Relaxed point defects in Sc2Ti2O7 (C2/m)

Each is one defect in a periodic cell, named by the atoms that it adds and removes. Nearby atoms may have rearranged, and its site needn't be the most stable one. Unless it was free, the lattice is the bulk crystal's, which may come from another functional.

Mn in place of one Sc atom (MnO112Sc31Ti32, charge -1, atomic moments summing to 4.8 μB), relaxed in r2SCAN:
176
Lattice="1.8537 8.8922 -10.1736 -1.8537 8.8922 10.1736 10.8751 0 10.1624" pbc="T T T"
Ti 3.117 8.908 -8.173
O 1.392 8.886 -7.619
O 3.938 8.898 -6.448
Sc 0.926 6.111 -5.085
Sc 4.11 7.228 -5.095
Sc 4.107 10.562 -5.096
Sc 0.928 11.669 -5.089
O 2.199 7.357 -4.072
O 2.204 10.435 -4.06
O 1.114 4.439 -3.743
O 4.29 8.892 -3.726
O 1.107 13.338 -3.718
Ti 2.183 8.894 -3.076
Ti 8.547 8.893 -3.081
O 3.646 4.476 -2.578
O 6.822 8.893 -2.557
O 0.464 8.898 -2.544
O 3.646 13.335 -2.546
Ti 1.919 4.433 -2.009
Ti 5.108 8.892 -2.017
Ti 1.926 13.336 -2.013
O 3.001 8.893 -1.366
O 9.345 8.874 -1.371
O 1.964 2.899 -1.066
O 1.928 5.975 -1.002
O 5.092 7.352 -1.026
O 5.091 10.432 -1.027
O 1.908 11.795 -1.023
O 1.91 14.875 -1.027
Mn 0.002 2.744 -0.001
Sc 0 6.082 0
Sc 6.363 6.113 -0.004
Sc 3.18 7.22 -0.001
Sc 9.547 7.222 -0.007
Sc 3.183 10.558 -0.003
Sc 9.559 10.564 -0.007
Sc 0 11.672 0
Sc 6.368 11.668 -0.005
Sc 0 15.014 0
O 1.315 1.531 1.032
O 4.463 2.906 1.022
O 4.461 5.988 1.023
O 7.633 7.348 1.018
O 1.271 7.36 1.017
O 1.275 10.434 1.018
O 7.63 10.429 1.02
O 4.456 11.796 1.019
O 4.458 14.873 1.016
O 1.277 16.247 1.005
O 6.55 4.444 1.357
O 0.167 4.483 1.398
O 3.367 8.895 1.363
O 9.722 8.882 1.358
O 0.183 13.336 1.364
O 6.549 13.337 1.359
Ti 4.433 4.444 2.012
Ti 1.255 8.891 2.008
Ti 7.622 8.89 2.006
Ti 4.442 13.337 2.009
O -0.464 8.897 2.545
O 5.901 8.889 2.542
O 2.721 13.337 2.539
O 2.724 4.449 2.553
Ti 0.991 4.447 3.069
Ti 7.363 4.445 3.067
Ti 4.182 8.891 3.072
Ti 10.555 8.891 3.063
Ti 1.001 13.338 3.072
Ti 7.373 13.344 3.071
O 5.26 4.447 3.721
O 2.074 8.89 3.719
O 8.433 8.894 3.718
O 5.252 13.339 3.72
O 4.168 1.544 4.059
O 0.975 2.897 4.064
O 7.346 2.906 4.058
O 0.978 5.994 4.063
O 7.348 5.984 4.059
O 10.525 7.346 4.052
O 4.163 7.351 4.062
O 4.166 10.432 4.06
O 10.527 10.423 4.071
O 0.984 11.797 4.058
O 7.346 11.8 4.064
O 0.985 14.876 4.063
O 7.34 14.887 4.063
O 4.166 16.241 4.055
Sc 5.438 2.776 5.081
Sc -0.926 6.111 5.085
Sc 5.438 6.115 5.082
Sc 2.25 7.223 5.085
Sc 8.625 7.223 5.078
Sc 2.254 10.559 5.084
Sc 8.62 10.559 5.079
Sc -0.928 11.669 5.089
Sc 5.438 11.672 5.081
Sc 5.438 15.009 5.081
O 6.709 1.545 6.105
O 3.529 2.907 6.105
O 9.9 2.897 6.098
O 3.529 5.984 6.105
O 9.897 5.994 6.1
O 0.349 7.347 6.111
O 6.712 7.352 6.101
O 0.348 10.424 6.093
O 6.71 10.433 6.104
O 3.529 11.801 6.099
O 9.89 11.797 6.105
O 3.536 14.888 6.1
O 9.891 14.877 6.1
O 6.708 16.242 6.107
O 5.616 4.446 6.442
O 2.442 8.893 6.445
O 8.802 8.89 6.444
O 5.623 13.339 6.443
Ti 3.513 4.445 7.097
Ti 9.885 4.447 7.094
Ti 0.32 8.891 7.101
Ti 6.693 8.891 7.091
Ti 3.503 13.345 7.091
Ti 9.874 13.338 7.091
O 8.153 4.448 7.614
O 4.974 8.889 7.621
O 8.154 13.337 7.624
Ti 6.442 4.444 8.151
Ti 3.253 8.89 8.157
Ti 9.62 8.891 8.155
Ti 6.433 13.336 8.154
O 4.325 4.445 8.807
O 10.71 4.485 8.765
O 1.153 8.882 8.805
O 7.509 8.896 8.8
O 4.326 13.338 8.804
O 10.692 13.337 8.8
O 9.56 1.534 9.127
O 6.411 2.905 9.141
O 6.415 5.988 9.14
O 3.241 7.347 9.145
O 9.603 7.36 9.146
O 3.247 10.428 9.145
O 9.601 10.433 9.145
O 6.418 11.796 9.144
O 6.418 14.872 9.147
O 9.597 16.247 9.159
Sc 4.512 6.113 10.167
Sc 1.328 7.222 10.171
Sc 7.696 7.219 10.164
Sc 1.317 10.564 10.17
Sc 7.692 10.558 10.166
Sc 4.508 11.668 10.169
O 8.914 2.896 11.23
O 8.948 5.973 11.164
O 5.782 7.352 11.189
O 5.785 10.433 11.191
O 8.966 11.796 11.185
O 8.967 14.875 11.191
O 1.53 8.874 11.534
O 7.875 8.892 11.529
Ti 8.957 4.432 12.171
Ti 5.767 8.891 12.18
Ti 8.949 13.336 12.176
O 7.23 4.475 12.739
O 4.053 8.892 12.719
O 7.23 13.335 12.709
Ti 2.328 8.892 13.244
Ti 8.692 8.894 13.239
O 9.761 4.44 13.905
O 6.585 8.892 13.889
O 9.768 13.338 13.881
O 8.675 7.357 14.234
O 8.672 10.435 14.223
Sc 6.765 7.228 15.257
Sc 6.768 10.562 15.259
O 6.938 8.898 16.611
O 9.484 8.884 17.784
Ti 7.758 8.908 18.335

Mn in place of one Sc atom (MnO112Sc31Ti32, charge +1, atomic moments summing to 2.9 μB), relaxed in r2SCAN:
176
Lattice="1.8537 8.8922 -10.1736 -1.8537 8.8922 10.1736 10.8751 0 10.1624" pbc="T T T"
Ti 3.038 8.946 -8.175
O 1.383 8.785 -7.528
O 3.914 8.909 -6.477
Sc 4.094 7.228 -5.104
Sc 4.109 10.555 -5.081
Sc 0.925 11.662 -5.084
O 2.201 7.35 -4.06
O 2.197 10.425 -4.071
O 1.099 4.438 -3.681
O 4.311 8.892 -3.729
O 1.114 13.337 -3.738
Ti 2.178 8.889 -3.071
Ti 8.576 8.91 -3.069
O 0.461 8.884 -2.53
O 6.875 8.879 -2.472
Ti 1.904 4.42 -1.993
Ti 5.128 8.893 -2.016
Ti 1.922 13.35 -2.016
O 3.005 8.899 -1.37
O 9.45 9.008 -1.355
O 1.868 5.989 -1.075
O 5.078 7.34 -1.047
O 5.102 10.427 -1.012
O 1.9 11.809 -1.03
O 1.909 14.888 -1.01
O 1.698 2.892 -0.921
Sc 6.373 6.136 -0.01
Sc 3.173 7.229 -0.019
Sc 9.564 7.261 -0.012
Sc 3.182 10.572 -0.009
Sc 9.575 10.592 0.012
Sc 6.368 11.679 0.005
O 1.017 1.628 1.01
O 4.427 2.94 0.984
O 4.45 6.009 1.015
O 1.276 7.335 1.01
O 7.652 7.385 1.001
O 1.268 10.434 1.013
O 7.683 10.465 1.028
O 4.445 11.831 1.003
O 4.436 14.925 1.037
O 1.244 16.307 1
O 0.264 4.357 1.27
O 3.356 8.891 1.345
O 6.538 4.458 1.356
O 9.758 8.923 1.365
O 0.179 13.358 1.366
O 6.528 13.363 1.357
Ti 4.453 4.466 1.997
Ti 1.25 8.89 1.995
Ti 7.62 8.915 2.008
Ti 4.431 13.366 2.005
O 9.082 13.173 2.394
O 9.078 4.458 2.529
O 5.894 8.932 2.495
O 2.738 4.427 2.555
O 2.719 13.35 2.562
Ti 1.019 4.408 3.045
Ti 7.363 4.448 3.071
Ti 4.179 8.898 3.054
Ti 10.517 8.87 3.097
Ti 0.993 13.341 3.077
Ti 7.375 13.321 3.052
O 5.257 4.448 3.715
O 2.071 8.892 3.703
O 8.428 8.886 3.723
O 5.269 13.352 3.712
O 0.983 5.957 4.022
O 4.175 7.358 4.041
O 10.525 10.43 4.046
O 4.171 1.53 4.065
O 0.982 2.896 4.06
O 7.342 2.905 4.056
O 7.345 5.978 4.079
O 10.482 7.324 4.09
O 4.161 10.434 4.054
O 0.969 11.793 4.059
O 7.342 11.793 4.05
O 7.398 14.839 4.062
O 0.962 14.874 4.073
O 4.156 16.264 4.077
Sc 2.256 7.207 5.049
Sc 5.434 2.789 5.082
Sc -0.921 6.11 5.066
Sc 5.433 6.118 5.083
Sc 11.785 6.112 5.094
Sc 8.609 7.207 5.113
Sc 2.255 10.558 5.067
Sc 8.613 10.559 5.088
Sc 5.433 11.675 5.078
Sc 5.435 15.009 5.082
O 6.7 1.536 6.102
O 3.525 2.906 6.106
O 9.884 2.903 6.095
O 3.521 5.983 6.089
O 0.37 7.336 6.063
O 6.687 7.365 6.119
O 0.349 10.438 6.114
O 6.707 10.439 6.103
O 3.524 11.795 6.101
O 9.897 11.8 6.088
O 3.468 14.841 6.106
O 9.907 14.879 6.092
O 6.711 16.267 6.087
O 9.889 5.969 6.151
O 5.607 4.449 6.448
O 2.439 8.883 6.437
O 5.595 13.351 6.448
O 8.795 8.896 6.457
Ti 9.847 4.412 7.116
Ti 3.505 4.45 7.092
Ti 0.354 8.877 7.062
Ti 6.688 8.904 7.106
Ti 3.49 13.318 7.108
Ti 9.871 13.342 7.081
O 8.127 4.427 7.601
O 1.788 4.454 7.631
O 8.145 13.348 7.59
O 4.973 8.942 7.667
O 1.781 13.156 7.763
Ti 6.414 4.462 8.167
Ti 3.246 8.912 8.154
Ti 9.616 8.888 8.164
Ti 6.434 13.362 8.154
O 4.328 4.456 8.806
O 1.117 8.92 8.795
O 7.51 8.891 8.817
O 4.335 13.354 8.805
O 10.686 13.355 8.792
O 10.605 4.355 8.889
O 9.591 7.332 9.145
O 3.216 7.377 9.15
O 3.184 10.461 9.143
O 6.431 14.919 9.127
O 9.62 16.298 9.146
O 9.843 1.624 9.16
O 6.44 2.939 9.183
O 6.42 6.001 9.153
O 9.599 10.43 9.15
O 6.42 11.825 9.153
Mn 10.871 2.845 10.163
Sc 4.495 6.137 10.172
Sc 10.871 6.112 10.161
Sc 7.693 7.23 10.181
Sc 1.303 7.26 10.171
Sc 1.297 10.593 10.151
Sc 7.685 10.573 10.172
Sc 4.498 11.679 10.159
Sc 10.87 11.68 10.161
Sc 10.871 15.022 10.16
O 9.168 2.896 11.09
O 9.004 5.993 11.234
O 5.787 7.347 11.203
O 5.768 10.434 11.182
O 8.964 11.816 11.186
O 8.959 14.895 11.172
O 7.864 8.899 11.53
O 1.416 9.005 11.518
Ti 8.961 4.426 12.154
Ti 5.735 8.896 12.179
Ti 8.945 13.355 12.175
O 3.988 8.875 12.63
O 10.406 8.879 12.691
Ti 2.288 8.907 13.234
Ti 8.689 8.886 13.23
O 9.768 4.438 13.839
O 6.552 8.893 13.89
O 9.753 13.337 13.897
O 8.662 7.346 14.217
O 8.671 10.419 14.233
Sc 6.759 10.555 15.242
Sc 9.941 11.663 15.242
Sc 6.773 7.231 15.267
O 6.957 8.909 16.638
O 9.493 8.815 17.709
Ti 7.83 8.945 18.335
